Relaxed structures: F-43m ZnS(110) on P21/c TaON(100)

4 cells of ZnS(110) on 3 of TaON(100), with [001] along [001]; the film is strained by −0.6% and −3.7% in the plane and +2.1% along its normal. The learned potential PET-MAD placed the film on the substrate, for up to three pairs of terminations. DFT then relaxed up to 6 Å on each side of the interface, with the rest of the substrate held and the rest of the film rigid, and the same atoms of each slab alone.

The interface (48 N, 48 O, 40 S, 48 Ta and 40 Zn atoms), relaxed in r2SCAN+rVV10:
224
Lattice="0 5.1739 0 -15.094 0 0 0 0 51.84" pbc="T T F"
O -13.925 0.209 6.589
O -8.894 0.209 6.589
O -3.862 0.209 6.589
O -13.745 2.797 6.588
O -8.714 2.797 6.588
O -3.683 2.797 6.588
Ta -12.937 1.401 7.731
Ta -7.905 1.401 7.731
Ta -2.874 1.401 7.731
Ta -14.736 3.987 7.734
Ta -9.705 3.987 7.734
Ta -4.674 3.987 7.734
N -11.327 0.172 8.322
N -6.296 0.172 8.322
N -1.264 0.172 8.322
N -11.315 2.757 8.324
N -6.283 2.757 8.324
N -1.252 2.757 8.324
N -13.799 0.059 9.076
N -8.768 0.059 9.076
N -3.737 0.059 9.076
N -13.874 2.645 9.076
N -8.843 2.645 9.076
N -3.812 2.645 9.076
Ta -10.34 1.399 9.691
Ta -5.309 1.399 9.691
Ta -0.277 1.399 9.691
Ta -12.301 3.986 9.688
Ta -7.27 3.986 9.688
Ta -2.238 3.986 9.688
O -11.699 2.288 10.816
O -6.667 2.288 10.816
O -1.636 2.288 10.816
O -10.943 4.875 10.815
O -5.911 4.875 10.815
O -0.88 4.875 10.815
O -14.236 1.373 11.469
O -9.205 1.373 11.469
O -4.174 1.373 11.469
O -13.435 3.96 11.468
O -8.403 3.96 11.468
O -3.372 3.96 11.468
Ta -12.803 2.242 12.573
Ta -7.772 2.242 12.573
Ta -2.74 2.242 12.573
Ta -14.869 4.829 12.573
Ta -9.838 4.829 12.573
Ta -4.807 4.829 12.573
N -11.352 0.995 13.304
N -6.321 0.995 13.304
N -1.29 0.995 13.304
N -11.289 3.582 13.304
N -6.257 3.582 13.304
N -1.226 3.582 13.304
N -13.804 0.886 13.863
N -8.773 0.886 13.863
N -3.742 0.886 13.863
N -13.868 3.473 13.863
N -8.837 3.473 13.863
N -3.805 3.473 13.863
Ta -10.287 2.226 14.595
Ta -5.256 2.226 14.595
Ta -0.225 2.226 14.595
Ta -12.354 4.813 14.595
Ta -7.322 4.813 14.595
Ta -2.291 4.813 14.595
O -10.926 0.496 15.719
O -5.895 0.496 15.719
O -0.864 0.496 15.719
O -11.715 3.083 15.719
O -6.683 3.083 15.719
O -1.652 3.083 15.719
O -14.23 2.208 16.337
O -9.199 2.208 16.337
O -4.168 2.208 16.337
O -13.442 4.795 16.337
O -8.411 4.795 16.337
O -3.379 4.795 16.337
Ta -14.869 0.478 17.461
Ta -9.838 0.478 17.461
Ta -4.807 0.478 17.461
Ta -12.803 3.065 17.461
Ta -7.772 3.065 17.461
Ta -2.74 3.065 17.461
N -11.352 1.818 18.192
N -6.321 1.818 18.192
N -1.29 1.818 18.192
N -11.289 4.405 18.192
N -6.257 4.405 18.192
N -1.226 4.405 18.192
N -13.804 1.709 18.751
N -8.773 1.709 18.751
N -3.742 1.709 18.751
N -13.868 4.296 18.751
N -8.837 4.296 18.751
N -3.805 4.296 18.751
Ta -12.354 0.463 19.483
Ta -7.322 0.463 19.483
Ta -2.291 0.463 19.483
Ta -10.287 3.049 19.483
Ta -5.256 3.049 19.483
Ta -0.225 3.049 19.483
O -10.92 1.323 20.598
O -5.891 1.321 20.6
O -0.844 1.321 20.588
O -11.719 3.904 20.604
O -6.689 3.902 20.6
O -1.669 3.905 20.588
O -13.449 0.428 21.247
O -8.422 0.433 21.224
O -3.393 0.442 21.232
O -14.214 3.025 21.248
O -9.192 3.023 21.235
O -4.168 3.023 21.243
Ta -9.8 1.31 22.346
Ta -7.794 3.885 22.349
Ta -2.781 3.895 22.343
Ta -14.812 1.309 22.363
Ta -4.78 1.31 22.366
Ta -12.836 3.884 22.38
N -1.206 0.058 22.941
N -1.297 2.641 22.949
N -11.304 0.067 22.98
N -6.279 0.068 22.986
N -11.362 2.624 23.016
N -6.322 2.636 23.028
N -13.807 2.546 23.742
N -8.788 2.552 23.698
N -3.762 2.553 23.739
N -8.806 5.144 23.684
N -3.808 5.14 23.686
N -13.835 5.139 23.765
Ta -2.174 1.326 24.298
Ta -10.357 3.934 24.277
Ta -5.377 3.942 24.312
Ta -0.361 3.913 24.291
Ta -12.211 1.306 24.387
Ta -7.242 1.31 24.38
O -1.102 2.426 25.414
O -1.508 4.966 25.376
O -11.097 2.534 25.492
O -6.276 2.572 25.525
O -11.232 5.112 25.458
O -6.36 5.099 25.463
S -8.607 1.163 27.209
S -4.647 1.036 27.535
S -12.661 1.143 27.523
Zn -10.635 2.224 27.506
Zn -6.58 2.259 27.585
S -1.057 1.016 27.876
Zn -14.401 2.244 28.32
Zn -2.893 2.165 28.268
Zn -8.611 5.112 29.253
S -10.491 3.725 29.351
S -6.746 3.726 29.405
Zn -12.341 5.09 29.47
Zn -4.891 5.094 29.517
S -14.248 3.847 29.816
S -2.997 3.797 29.769
Zn -1.093 5.053 29.799
S -8.628 1.12 31.37
Zn -6.794 2.534 31.446
Zn -10.453 2.552 31.423
S -12.312 1.157 31.475
S -4.922 1.16 31.501
S -1.077 1.239 31.631
Zn -14.205 2.428 31.615
Zn -3.033 2.44 31.608
S -14.282 3.769 33.452
S -10.508 3.769 33.452
S -6.735 3.769 33.452
S -2.961 3.769 33.452
Zn -12.395 5.089 33.452
Zn -8.622 5.089 33.452
Zn -4.848 5.089 33.452
Zn -1.075 5.089 33.452
S -12.395 1.182 35.391
S -8.622 1.182 35.391
S -4.848 1.182 35.391
S -1.075 1.182 35.391
Zn -14.282 2.502 35.391
Zn -10.509 2.502 35.391
Zn -6.735 2.502 35.391
Zn -2.962 2.502 35.391
S -14.282 3.769 37.331
S -10.508 3.769 37.331
S -6.735 3.769 37.331
S -2.961 3.769 37.331
Zn -12.395 5.089 37.331
Zn -8.622 5.089 37.331
Zn -4.848 5.089 37.331
Zn -1.075 5.089 37.331
S -12.395 1.182 39.27
S -8.622 1.182 39.27
S -4.848 1.182 39.27
S -1.075 1.182 39.27
Zn -14.282 2.502 39.27
Zn -10.509 2.502 39.27
Zn -6.735 2.502 39.27
Zn -2.962 2.502 39.27
S -14.281 3.748 41.231
S -10.508 3.748 41.231
S -6.734 3.748 41.231
S -2.961 3.748 41.231
Zn -12.395 5.075 41.178
Zn -8.621 5.075 41.178
Zn -4.848 5.075 41.178
Zn -1.074 5.075 41.178
S -12.395 1.185 43.112
S -8.622 1.185 43.112
S -4.848 1.185 43.112
S -1.075 1.185 43.112
Zn -14.282 2.515 43.232
Zn -10.508 2.515 43.232
Zn -6.735 2.515 43.232
Zn -2.961 2.515 43.232
Zn -12.4 4.711 44.658
Zn -8.627 4.711 44.658
Zn -4.853 4.711 44.658
Zn -1.08 4.711 44.658
S -14.286 3.66 45.231
S -10.512 3.66 45.231
S -6.739 3.66 45.231
S -2.965 3.66 45.231

The strained slab of F-43m ZnS(110) alone (40 S and 40 Zn atoms), relaxed in r2SCAN+rVV10:
80
Lattice="0 5.1739 0 -15.094 0 0 0 0 32" pbc="T T F"
S -12.403 1.075 7.13
S -8.629 1.074 7.126
S -4.857 1.075 7.129
S -1.083 1.075 7.128
Zn -14.291 2.126 7.701
Zn -10.517 2.127 7.701
Zn -6.744 2.127 7.701
Zn -2.971 2.127 7.701
Zn -12.399 5.105 9.131
Zn -8.626 5.105 9.13
Zn -4.852 5.105 9.131
Zn -1.079 5.104 9.13
S -14.286 3.774 9.251
S -10.514 3.773 9.251
S -6.74 3.774 9.251
S -2.967 3.773 9.251
S -12.399 1.163 11.136
S -8.626 1.162 11.136
S -4.853 1.163 11.136
S -1.079 1.161 11.136
Zn -14.286 2.489 11.183
Zn -10.512 2.489 11.183
Zn -6.739 2.489 11.183
Zn -2.965 2.489 11.184
S -14.285 3.77 13.095
S -10.511 3.77 13.095
S -6.738 3.77 13.095
S -2.964 3.77 13.095
Zn -12.398 5.09 13.094
Zn -8.625 5.09 13.094
Zn -4.851 5.09 13.094
Zn -1.078 5.09 13.094
S -12.398 1.183 15.034
S -8.624 1.183 15.034
S -4.851 1.183 15.034
S -1.077 1.183 15.034
Zn -14.285 2.503 15.034
Zn -10.511 2.503 15.034
Zn -6.738 2.503 15.034
Zn -2.964 2.503 15.034
S -14.285 3.77 16.973
S -10.511 3.77 16.973
S -6.738 3.77 16.973
S -2.964 3.77 16.973
Zn -12.398 5.09 16.973
Zn -8.625 5.09 16.973
Zn -4.851 5.09 16.973
Zn -1.078 5.09 16.973
S -12.398 1.183 18.913
S -8.624 1.183 18.913
S -4.851 1.183 18.913
S -1.077 1.183 18.913
Zn -14.285 2.503 18.913
Zn -10.511 2.503 18.913
Zn -6.738 2.503 18.913
Zn -2.964 2.503 18.913
Zn -12.397 5.077 20.821
Zn -8.624 5.077 20.821
Zn -4.85 5.077 20.821
Zn -1.077 5.077 20.821
S -14.284 3.749 20.874
S -10.51 3.749 20.874
S -6.737 3.749 20.874
S -2.963 3.749 20.874
S -12.398 1.187 22.754
S -8.624 1.187 22.754
S -4.851 1.187 22.754
S -1.077 1.187 22.754
Zn -14.284 2.516 22.875
Zn -10.511 2.516 22.875
Zn -6.737 2.516 22.875
Zn -2.964 2.516 22.875
Zn -12.403 4.712 24.301
Zn -8.63 4.712 24.301
Zn -4.856 4.712 24.301
Zn -1.083 4.712 24.301
S -14.289 3.661 24.874
S -10.515 3.661 24.874
S -6.742 3.661 24.874
S -2.968 3.661 24.874
